Relaxed surfaces of In4C3 (R-3m)

Miller indices refer to the conventional cell with roughly a = 3.7 Å, c = 29.3 Å. A slab's termination, or an adsorbate's site, needn't be the most stable one. Unless it was free, the lattice is the bulk crystal's, which may come from another functional.

A (0001) slab (6 C and 8 In atoms), relaxed in r2SCAN:
14
Lattice="3.7459 0 0 -1.873 3.2441 0 0 0 31.5256" pbc="T T F"
In 0 0 7.204
C 1.873 1.081 7.493
In 1.873 1.081 9.726
C 0 0 10.882
In 0 2.163 12.032
C 0 2.163 14.247
In 0 0 14.587
In 0 2.163 16.938
C 0 0 17.279
In 0 0 19.494
C 0 2.163 20.644
In 1.873 1.081 21.8
C 1.873 1.081 24.032
In 0 2.163 24.321
